Relaxed crystal structures

Sr2YO3 (Immm), relaxed in r2SCAN:
{"group": "Immm", "cell": {"a": 3.519, "b": 5.006, "c": 10.73}, "sites": [["Sr", "4i", 0, 0, 0.3316], ["Y", "2a", 0, 0, 0], ["O", "2d", 0.5, 0, 0.5], ["O", "4j", 0.5, 0, 0.1467]]}

Ca2ZrO3 (Immm), relaxed in r2SCAN:
{"group": "Immm", "cell": {"a": 3.232, "b": 4.668, "c": 10.204}, "sites": [["Ca", "4i", 0, 0, 0.3327], ["Zr", "2a", 0, 0, 0], ["O", "2d", 0.5, 0, 0.5], ["O", "4j", 0.5, 0, 0.1624]]}
